Relaxed structures from a DFT study of interstitial H near the interface of pseudomorphic Si0.75Ge0.25 on Si(001)

They can include metastable forms and reference structures, such as a clean host or a free molecule. Learned potentials proposed many of the starting structures, and made any amorphous part.

A periodic cell (Ge30HSi210, net moment 1 μB), relaxed in HSE06:
241
Lattice="12.174 0 0 0 12.174 0 0 0 32.9198" pbc="T T T"
Si 7.913 0.591 0.673
Si 11.559 1.85 0.683
Si 3.033 3.026 0.701
Si 6.674 4.282 0.679
Ge 10.338 5.469 0.706
Si 1.824 6.679 0.699
Si 5.462 7.919 0.693
Ge 9.116 9.128 0.703
Ge 0.625 10.301 0.68
Si 4.265 11.559 0.704
Si 2.401 4.843 2.049
Si 6.101 6.104 2.042
Ge 0.01 0.018 2.076
Si 3.657 1.208 2.067
Ge 7.311 2.435 2.066
Si 10.966 3.626 2.097
Si 9.747 7.304 2.112
Si 1.226 8.472 2.099
Si 4.849 9.729 2.071
Si 8.465 10.971 2.076
Si 5.473 1.782 3.441
Ge 4.245 5.49 3.425
Si 7.907 6.702 3.425
Si 6.662 10.337 3.442
Si 1.864 0.601 3.455
Si 9.161 3.019 3.467
Si 0.6 4.267 3.45
Si 11.578 7.885 3.468
Si 3.036 9.129 3.455
Ge 10.302 11.559 3.484
Ge 8.53 4.869 4.842
Si 0.004 6.069 4.846
Si 3.607 7.313 4.83
Si 7.29 8.506 4.777
Si 10.97 9.7 4.819
Si 2.464 10.966 4.815
Si 6.08 12.156 4.817
Si 9.716 1.232 4.882
Ge 1.209 2.424 4.857
Ge 4.878 3.612 4.852
Si 7.877 0.613 6.194
Si 10.383 5.452 6.238
Si 1.822 6.673 6.214
Ge 5.477 7.874 6.196
Ge 9.131 9.068 6.191
Ge 0.616 10.361 6.214
Si 4.26 11.606 6.191
Si 11.531 1.813 6.257
Si 3.046 3.029 6.256
Si 6.706 4.241 6.252
Si 12.168 0.021 7.639
Si 3.655 1.215 7.61
Si 7.288 2.405 7.582
Si 10.957 3.637 7.623
Si 2.456 4.856 7.582
Si 6.078 6.042 7.618
Si 9.72 7.234 7.605
Si 1.205 8.49 7.573
Ge 4.879 9.777 7.593
Ge 8.534 10.963 7.605
Si 9.11 2.982 8.948
Si 0.648 4.233 8.947
Si 1.833 0.621 8.981
Si 5.473 1.848 8.97
Si 4.26 5.436 8.981
Si 7.903 6.648 8.964
Ge 11.543 7.912 8.993
Ge 2.999 9.138 8.995
Si 6.708 10.349 9
Si 10.37 11.562 9.02
Si 1.256 2.444 10.35
Si 8.429 4.78 10.275
Si 0.101 6.053 10.302
Ge 6.111 0.026 10.375
Si 9.723 1.2 10.361
Si 4.865 3.641 10.376
Ge 3.652 7.262 10.405
Ge 7.306 8.494 10.38
Si 10.949 9.754 10.415
Si 2.371 10.981 10.37
Ge 10.443 5.134 11.445
Ge 11.6 1.747 11.733
Si 7.934 0.66 11.787
Si 3.043 3.05 11.754
Si 6.675 4.269 11.758
Si 1.806 6.66 11.799
Si 5.484 7.881 11.799
Si 9.101 9.241 11.777
Si 0.607 10.326 11.767
Ge 4.212 11.581 11.762
H 9.978 6.45 12.428
Si 3.6 1.243 13.149
Si 7.303 2.475 13.13
Si 2.449 4.858 13.149
Si 1.231 8.517 13.121
Ge 10.975 3.579 13.199
Si 6.082 6.077 13.16
Ge 4.866 9.721 13.191
Si 8.504 11.022 13.167
Si 0.012 12.104 13.171
Si 9.58 7.644 13.389
Si 1.819 0.577 14.522
Ge 5.461 1.843 14.531
Si 9.069 3.092 14.543
Si 0.648 4.27 14.525
Si 4.254 5.488 14.533
Si 10.342 11.572 14.527
Si 7.827 6.735 14.603
Ge 11.582 8.004 14.581
Si 3.003 9.112 14.559
Si 6.714 10.375 14.562
Ge 9.705 1.24 15.918
Ge 1.219 2.425 15.924
Si 4.861 3.694 15.928
Si 8.501 4.904 15.922
Ge 0.003 6.075 15.941
Si 3.642 7.304 15.915
Si 2.418 10.951 15.911
Si 6.067 12.167 15.934
Si 7.267 8.56 15.951
Si 10.94 9.819 15.968
Si 7.865 0.608 17.311
Si 11.545 1.846 17.324
Si 3.065 3.067 17.308
Si 6.683 4.287 17.288
Si 10.31 5.48 17.309
Si 1.85 6.713 17.317
Si 5.444 7.942 17.3
Si 9.113 9.148 17.295
Si 0.603 10.392 17.309
Si 4.235 11.568 17.282
Si 12.164 0.027 18.677
Si 3.647 1.226 18.651
Si 7.284 2.454 18.652
Si 10.935 3.668 18.671
Si 2.432 4.881 18.669
Si 6.071 6.111 18.651
Si 9.724 7.322 18.655
Si 1.208 8.546 18.653
Si 4.837 9.758 18.664
Si 8.499 10.964 18.665
Si 1.82 0.634 20.022
Si 5.466 1.837 20.017
Si 9.109 3.051 20.02
Si 0.596 4.278 20.018
Si 4.256 5.493 20.022
Si 7.897 6.713 20.013
Si 11.555 7.927 20.01
Si 3.021 9.151 20.026
Si 6.673 10.356 20.019
Si 10.331 11.576 20.019
Si 6.074 0.011 21.376
Si 9.723 1.226 21.378
Si 1.206 2.454 21.38
Si 4.858 3.663 21.378
Si 8.505 4.883 21.372
Si 12.163 6.103 21.375
Si 3.639 7.319 21.377
Si 7.287 8.532 21.377
Si 10.943 9.749 21.374
Si 2.418 10.977 21.382
Si 7.9 0.614 22.737
Si 11.552 1.837 22.733
Si 3.032 3.059 22.737
Si 6.685 4.269 22.735
Si 10.335 5.488 22.729
Si 1.814 6.708 22.735
Si 5.465 7.922 22.737
Si 9.117 9.139 22.733
Si 0.592 10.361 22.735
Si 4.248 11.578 22.736
Si 12.158 0.011 24.094
Si 3.639 1.229 24.093
Si 7.293 2.441 24.093
Si 10.944 3.662 24.091
Si 2.423 4.882 24.094
Si 6.075 6.095 24.093
Si 9.727 7.311 24.091
Si 1.204 8.534 24.092
Si 4.858 9.749 24.092
Si 8.511 10.963 24.095
Si 1.813 0.618 25.45
Si 5.467 1.832 25.45
Si 0.597 4.269 25.45
Si 11.553 7.919 25.45
Si 3.032 9.139 25.448
Si 9.12 3.048 25.451
Si 4.25 5.485 25.451
Si 7.904 6.699 25.45
Si 6.684 10.352 25.451
Si 10.336 11.573 25.454
Si 6.075 0.004 26.809
Si 9.729 1.224 26.814
Si 1.207 2.443 26.809
Si 4.859 3.656 26.808
Si 8.509 4.871 26.809
Si 12.162 6.093 26.81
Si 3.641 7.312 26.805
Si 7.296 8.525 26.808
Si 10.947 9.745 26.81
Si 2.425 10.965 26.807
Si 7.9 0.611 28.168
Si 11.558 1.832 28.171
Si 3.036 3.047 28.167
Si 6.683 4.259 28.168
Si 10.336 5.476 28.167
Si 1.818 6.701 28.165
Si 5.47 7.912 28.161
Si 9.121 9.134 28.168
Si 0.602 10.351 28.164
Si 4.25 11.569 28.169
Si 12.172 0.003 29.523
Si 3.644 1.222 29.529
Si 7.29 2.433 29.529
Si 10.948 3.655 29.534
Si 2.428 4.874 29.522
Si 6.07 6.085 29.523
Si 9.725 7.302 29.52
Si 1.213 8.526 29.524
Si 4.864 9.736 29.517
Si 8.513 10.961 29.527
Si 1.821 0.608 30.887
Si 5.467 1.825 30.895
Si 9.117 3.037 30.886
Si 0.609 4.263 30.885
Si 4.248 5.477 30.891
Si 7.895 6.694 30.876
Si 11.557 7.905 30.87
Si 3.047 9.123 30.881
Si 6.684 10.347 30.88
Si 10.346 11.571 30.877
Si 9.739 1.215 32.249
Si 1.214 2.435 32.246
Si 8.488 4.864 32.229
Si 0.013 6.095 32.237
Si 7.267 8.512 32.232
Si 10.947 9.732 32.21
Si 2.469 10.957 32.23
Si 6.08 12.168 32.249
Si 4.849 3.651 32.256
Si 3.642 7.3 32.257

A periodic cell (Ge60HSi420, charge +1), relaxed in HSE06:
481
Lattice="12.174 12.174 0 -12.174 12.174 0 0 0 32.9198" pbc="T T T"
Si -0.61 1.854 0.688
Ge -1.83 5.472 0.71
Si 1.83 6.682 0.704
Si -6.706 7.923 0.699
Si 5.469 7.925 0.701
Ge -3.053 9.132 0.708
Ge 9.121 9.134 0.708
Ge 0.631 10.304 0.684
Si -7.904 11.564 0.71
Si 4.271 11.563 0.709
Si -4.26 12.77 0.681
Si 7.917 12.77 0.68
Si -0.61 14.026 0.686
Si -9.137 15.203 0.706
Si 3.038 15.203 0.705
Si -5.495 16.46 0.683
Si 6.679 16.46 0.684
Ge -1.83 17.646 0.709
Si 1.83 18.856 0.703
Ge 0.63 22.48 0.685
Si -6.067 6.108 2.048
Si 6.106 6.108 2.048
Ge 0.014 0.024 2.082
Si -1.204 3.631 2.102
Si 2.405 4.847 2.055
Si -2.422 7.307 2.116
Si 1.232 8.475 2.104
Si -7.319 9.735 2.078
Si 4.857 9.736 2.082
Si -3.705 10.976 2.08
Si 8.471 10.977 2.082
Ge 0.015 12.196 2.08
Si -8.515 13.387 2.075
Si 3.662 13.386 2.073
Ge -4.865 14.615 2.076
Ge 7.314 14.615 2.074
Si -1.204 15.804 2.099
Si 2.407 17.021 2.053
Si -2.422 19.482 2.114
Si 1.232 20.65 2.103
Ge 4.248 5.495 3.432
Si -4.262 6.707 3.431
Ge 4.249 17.668 3.432
Si -4.262 18.883 3.429
Si -3.009 3.027 3.474
Si 0.603 4.273 3.456
Si -0.591 7.89 3.472
Si -9.134 9.135 3.46
Si 3.041 9.133 3.462
Si -5.507 10.346 3.451
Si 6.67 10.351 3.456
Ge -1.867 11.563 3.489
Ge 10.306 11.568 3.493
Si -10.309 12.783 3.464
Si 1.868 12.779 3.459
Si -6.705 13.968 3.456
Si 5.475 13.964 3.451
Si -3.009 15.198 3.47
Si 0.605 16.446 3.452
Si -0.592 20.065 3.471
Ge -3.639 4.877 4.85
Si 3.61 7.316 4.837
Si -4.879 8.513 4.782
Si 7.295 8.513 4.782
Si -1.199 9.705 4.823
Si -9.706 10.973 4.819
Si 2.47 10.971 4.819
Si -6.091 12.167 4.826
Si 6.091 12.174 4.834
Ge -3.642 17.049 4.845
Si 0.008 18.248 4.848
Si 3.611 19.493 4.834
Si -1.198 21.881 4.822
Ge 1.21 2.433 4.867
Si 0.006 6.075 4.853
Si -2.455 13.412 4.885
Si 9.721 13.417 4.893
Ge 1.213 14.603 4.859
Ge -7.307 15.798 4.872
Ge 4.88 15.795 4.864
Si -1.788 5.461 6.249
Si 1.823 6.679 6.222
Ge -6.693 7.88 6.2
Ge 5.481 7.881 6.2
Ge -3.038 9.072 6.196
Ge 0.622 10.364 6.217
Si -7.913 11.615 6.197
Si 4.265 11.613 6.195
Si -4.29 12.797 6.204
Si 7.887 12.815 6.22
Si -1.788 17.632 6.24
Si 1.823 18.855 6.218
Ge -3.039 21.254 6.194
Ge 0.619 22.542 6.219
Si -0.641 1.825 6.271
Si 3.03 3.048 6.284
Si -0.637 13.988 6.259
Si 3.043 15.21 6.267
Si -5.466 16.424 6.258
Si 6.71 16.424 6.261
Si 0 0.029 7.643
Si -1.214 3.65 7.639
Si 2.429 4.876 7.623
Si -2.451 7.242 7.616
Si 1.209 8.494 7.579
Ge -7.291 9.784 7.594
Ge 4.883 9.783 7.596
Ge -3.635 10.968 7.607
Ge 8.541 10.974 7.611
Si 0.001 12.197 7.639
Si -8.52 13.397 7.617
Si 3.661 13.394 7.615
Si -4.887 14.59 7.591
Si 7.306 14.612 7.619
Si -1.212 15.815 7.621
Si 2.455 17.043 7.595
Si -6.096 18.222 7.623
Si 6.084 18.224 7.622
Si -2.451 19.416 7.603
Si 1.211 20.672 7.579
Si 0.614 4.266 9.002
Si 4.261 5.442 8.989
Si -4.268 6.645 8.973
Ge -0.618 7.91 9.001
Ge 3.006 9.141 8.998
Si -5.463 10.351 8.999
Si 6.712 10.357 9
Si -1.795 11.562 9.018
Si 10.376 11.579 9.024
Si -10.341 12.806 8.989
Si 1.839 12.795 8.983
Si -6.699 14.024 8.979
Si 5.479 14.028 8.977
Si -3.054 15.155 8.95
Si 9.127 15.205 8.995
Si 0.647 16.407 8.956
Si 4.266 17.614 8.986
Si -4.266 18.829 8.964
Ge -0.631 20.097 8.993
Ge 3.006 21.319 9
Si -3.749 16.961 10.282
Si 0.108 18.246 10.313
Si 1.255 2.454 10.359
Si -3.688 4.843 10.354
Si 0.026 6.073 10.386
Ge 3.654 7.265 10.408
Ge -4.858 8.5 10.376
Ge 7.304 8.499 10.382
Si -1.221 9.755 10.412
Si -9.796 10.99 10.372
Si 2.377 10.982 10.373
Ge -6.058 12.197 10.375
Ge 6.117 12.203 10.379
Si -2.447 13.368 10.362
Si 9.733 13.391 10.37
Si 1.267 14.618 10.353
Si -7.312 15.816 10.38
Si 4.87 15.817 10.38
Ge 3.665 19.443 10.405
Si -1.213 21.945 10.418
Ge -1.731 17.316 11.483
Ge -0.583 1.802 11.748
Ge -1.856 5.51 11.737
Ge -0.568 13.925 11.73
Si 3.043 3.055 11.762
Si 1.807 6.668 11.797
Si -6.673 7.876 11.799
Si 5.488 7.878 11.8
Si -3.037 9.159 11.781
Si 9.105 9.251 11.769
Si 0.611 10.327 11.767
Ge -7.954 11.58 11.766
Ge 4.219 11.58 11.763
Si -4.224 12.794 11.788
Si 7.943 12.837 11.788
Si 3.051 15.225 11.758
Si -5.495 16.419 11.764
Si 6.685 16.442 11.754
Si 1.822 18.843 11.804
Si 0.611 22.528 11.774
H -2.221 18.68 12.317
Si -2.479 7.338 13.145
Si 1.239 8.517 13.129
Si -4.859 14.616 13.128
Si 7.316 14.65 13.134
Si 1.246 20.708 13.117
Ge -1.219 3.663 13.181
Si 2.446 4.863 13.153
Ge -7.294 9.715 13.186
Ge 4.873 9.717 13.191
Si -3.646 10.967 13.157
Si 8.51 11.03 13.175
Si 0.018 12.107 13.172
Si -8.567 13.416 13.151
Si 3.611 13.415 13.153
Ge -1.191 15.749 13.232
Si 2.461 17.033 13.151
Si -6.09 18.239 13.154
Si 6.096 18.242 13.162
Si 0.01 24.316 13.17
Si -2.571 19.792 13.355
Si -3.084 3.083 14.545
Si 0.648 4.26 14.53
Si 4.259 5.477 14.534
Si -4.269 6.706 14.533
Ge -0.623 7.947 14.516
Si -1.824 11.553 14.523
Si 10.354 11.574 14.529
Si 1.829 12.745 14.523
Si -10.347 12.75 14.526
Ge -6.704 14.003 14.534
Ge 5.473 14.012 14.532
Si 0.671 16.437 14.537
Si 4.268 17.655 14.534
Si 3.014 9.106 14.56
Si -5.443 10.359 14.557
Si 6.72 10.373 14.563
Si -3.106 15.242 14.552
Si -4.332 18.88 14.589
Ge -0.57 20.155 14.57
Si 3.02 21.281 14.559
Ge 1.23 2.421 15.927
Si -3.664 4.896 15.916
Ge 0.017 6.074 15.936
Si 3.655 7.296 15.913
Si -4.862 8.525 15.909
Si 7.289 8.553 15.942
Si -1.231 9.772 15.931
Si -9.744 10.945 15.907
Si 2.428 10.942 15.91
Si -6.091 12.151 15.93
Si 6.077 12.163 15.937
Ge -2.459 13.391 15.922
Ge 9.714 13.409 15.924
Ge 1.233 14.587 15.932
Si -7.303 15.857 15.928
Si 4.871 15.86 15.93
Si -3.66 17.062 15.929
Si 3.657 19.47 15.912
Ge 0.017 18.238 15.951
Si -1.228 21.982 15.96
Si -0.617 1.837 17.326
Si -1.851 5.47 17.302
Si 1.862 6.703 17.315
Si -6.691 7.921 17.271
Si 5.463 7.927 17.289
Si -3.048 9.132 17.285
Si 9.126 9.139 17.297
Si 0.603 10.36 17.283
Si -7.924 11.556 17.278
Si 4.245 11.56 17.282
Si -4.3 12.769 17.314
Si 7.876 12.775 17.314
Si -0.62 14.005 17.324
Si -9.098 15.23 17.308
Si 3.078 15.231 17.311
Si -5.484 16.45 17.29
Si 6.697 16.454 17.286
Si -1.853 17.642 17.315
Si 1.868 18.88 17.319
Si 0.615 22.55 17.3
Si -6.088 6.101 18.647
Si -2.437 7.309 18.65
Si 1.22 8.534 18.649
Si -7.308 9.738 18.643
Si -8.513 13.388 18.648
Si -0.001 0.012 18.671
Si -1.228 3.661 18.67
Si 2.444 4.872 18.668
Si 6.085 6.101 18.651
Si 4.857 9.746 18.655
Si -3.662 10.948 18.659
Si 8.51 10.957 18.666
Si -0.003 12.173 18.661
Si 3.659 13.39 18.653
Si -4.879 14.616 18.652
Si 7.294 14.621 18.652
Si -1.228 15.827 18.674
Si 2.444 17.045 18.671
Si -2.438 19.486 18.657
Si 1.221 20.711 18.652
Si 0.607 4.269 20.017
Si 4.266 5.485 20.022
Si -4.264 6.704 20.011
Si -0.607 7.916 20.006
Si -9.129 9.139 20.015
Si 3.037 9.14 20.019
Si -5.487 10.344 20.015
Si 6.685 10.347 20.019
Si -1.832 11.562 20.015
Si 10.343 11.566 20.019
Si -10.342 12.794 20.017
Si 1.826 12.789 20.012
Si -6.697 14.001 20.017
Si 5.478 14.003 20.018
Si -3.056 15.215 20.022
Si 9.12 15.218 20.02
Si 0.608 16.442 20.019
Si 4.269 17.66 20.021
Si -4.265 18.878 20.016
Si -0.606 20.091 20.011
Si 1.217 2.442 21.375
Si -3.658 4.875 21.372
Si 0 6.094 21.374
Si 3.65 7.311 21.376
Si -4.875 8.523 21.377
Si 7.299 8.525 21.379
Si -1.22 9.738 21.372
Si -9.737 10.964 21.374
Si 2.433 10.966 21.377
Si -6.087 12.174 21.373
Si 6.086 12.178 21.377
Si -2.44 13.388 21.375
Si 9.734 13.393 21.377
Si 1.215 14.613 21.374
Si -7.304 15.829 21.377
Si 4.869 15.83 21.377
Si -3.658 17.048 21.374
Si -0.001 18.268 21.375
Si 3.651 19.485 21.375
Si -1.22 21.914 21.374
Si -0.611 1.829 22.732
Si 3.042 3.05 22.735
Si -1.828 5.482 22.73
Si 1.824 6.701 22.735
Si -6.698 7.916 22.736
Si 5.474 7.916 22.737
Si -3.046 9.131 22.733
Si 9.128 9.132 22.735
Si 0.605 10.352 22.732
Si -7.913 11.57 22.734
Si 4.259 11.571 22.735
Si -4.263 12.78 22.736
Si 7.911 12.782 22.737
Si -0.612 14.002 22.732
Si 3.041 15.223 22.733
Si -5.48 16.436 22.737
Si 6.695 16.437 22.736
Si -1.829 17.655 22.731
Si 1.825 18.875 22.734
Si 0.608 22.526 22.731
Si -0.002 0.003 24.091
Si -1.22 3.656 24.09
Si 2.432 4.875 24.093
Si -6.09 6.088 24.094
Si 6.084 6.088 24.094
Si -2.437 7.305 24.091
Si 1.215 8.527 24.093
Si -7.305 9.743 24.093
Si 4.868 9.744 24.093
Si -3.653 10.956 24.095
Si 8.521 10.957 24.096
Si -0.004 12.177 24.093
Si -8.524 13.396 24.092
Si 3.649 13.397 24.092
Si -4.87 14.608 24.093
Si 7.304 14.609 24.093
Si -1.22 15.828 24.091
Si 2.432 17.048 24.092
Si -2.437 19.479 24.093
Si 1.215 20.701 24.092
Si -9.132 9.135 25.45
Si -3.044 3.043 25.451
Si 0.606 4.265 25.451
Si 4.259 5.48 25.452
Si -4.261 6.695 25.451
Si -0.611 7.915 25.451
Si 3.041 9.135 25.45
Si -5.48 10.348 25.453
Si 6.694 10.348 25.453
Si -1.828 11.568 25.455
Si 10.348 11.568 25.454
Si -10.35 12.787 25.45
Si 1.823 12.787 25.451
Si -6.697 14.001 25.45
Si 5.476 14.001 25.451
Si -3.045 15.216 25.451
Si 0.606 16.438 25.451
Si 4.258 17.653 25.451
Si -4.262 18.869 25.452
Si -0.611 20.089 25.451
Si 1.216 2.439 26.811
Si -3.656 4.867 26.811
Si -0.003 6.089 26.812
Si 3.65 7.307 26.806
Si -4.869 8.521 26.809
Si 7.305 8.521 26.809
Si -1.218 9.741 26.812
Si -9.74 10.961 26.808
Si 2.434 10.961 26.809
Si -6.09 12.174 26.81
Si 6.084 12.175 26.81
Si -2.436 13.393 26.815
Si 9.739 13.394 26.814
Si 1.216 14.613 26.811
Si -7.306 15.826 26.808
Si 4.868 15.826 26.808
Si -3.656 17.04 26.811
Si -0.003 18.263 26.812
Si 3.65 19.481 26.806
Si -1.218 21.915 26.811
Si -0.608 1.83 28.173
Si 3.044 3.046 28.169
Si -1.83 5.474 28.169
Si 1.826 6.699 28.167
Si -6.697 7.91 28.163
Si 5.478 7.91 28.163
Si -3.045 9.133 28.171
Si 9.129 9.133 28.17
Si 0.61 10.35 28.168
Si -7.916 11.567 28.171
Si 4.258 11.567 28.171
Si -4.266 12.783 28.17
Si 7.909 12.783 28.169
Si -0.608 14.004 28.173
Si 3.044 15.219 28.169
Si -5.483 16.431 28.17
Si 6.691 16.431 28.17
Si -1.83 17.648 28.169
Si 1.826 18.873 28.167
Si 0.611 22.524 28.167
Si -1.219 3.654 29.537
Si 2.436 4.873 29.526
Si 6.077 6.083 29.526
Si -2.441 7.3 29.523
Si 1.221 8.525 29.527
Si -7.302 9.735 29.52
Si 4.872 9.735 29.52
Si -3.654 10.959 29.53
Si 8.52 10.96 29.53
Si -12.169 12.176 29.526
Si 0.005 12.176 29.526
Si -8.523 13.395 29.531
Si 3.652 13.395 29.531
Si -4.877 14.605 29.532
Si 7.298 14.605 29.531
Si -1.219 15.827 29.537
Si 2.436 17.047 29.525
Si 6.078 18.257 29.525
Si -2.441 19.475 29.523
Si 1.221 20.699 29.527
Si 0.616 4.264 30.888
Si 4.255 5.479 30.895
Si -4.273 6.695 30.879
Si -0.611 7.906 30.873
Si -9.12 9.124 30.885
Si 3.054 9.124 30.885
Si -5.484 10.348 30.884
Si 6.691 10.349 30.884
Si -1.823 11.573 30.882
Si 10.352 11.573 30.881
Si -10.346 12.783 30.891
Si 1.828 12.782 30.891
Si -6.701 14 30.899
Si 5.474 14 30.899
Si -3.05 15.212 30.889
Si 9.124 15.212 30.89
Si 0.616 16.438 30.888
Si 4.255 17.652 30.894
Si -4.273 18.869 30.88
Si -0.61 20.081 30.873
Si 1.22 2.437 32.25
Si -3.68 4.865 32.233
Si 0.019 6.097 32.241
Si -4.901 8.514 32.236
Si 7.273 8.514 32.237
Si -1.221 9.733 32.214
Si -9.699 10.96 32.235
Si 2.476 10.959 32.234
Si 1.22 14.61 32.25
Si -3.681 17.039 32.232
Si 0.02 18.271 32.24
Si -1.221 21.908 32.214
Si 3.649 7.303 32.263
Si -6.089 12.17 32.254
Si 6.087 12.169 32.253
Si -2.431 13.391 32.255
Si 9.744 13.391 32.254
Si -7.319 15.826 32.26
Si 4.856 15.826 32.259
Si 3.649 19.476 32.261
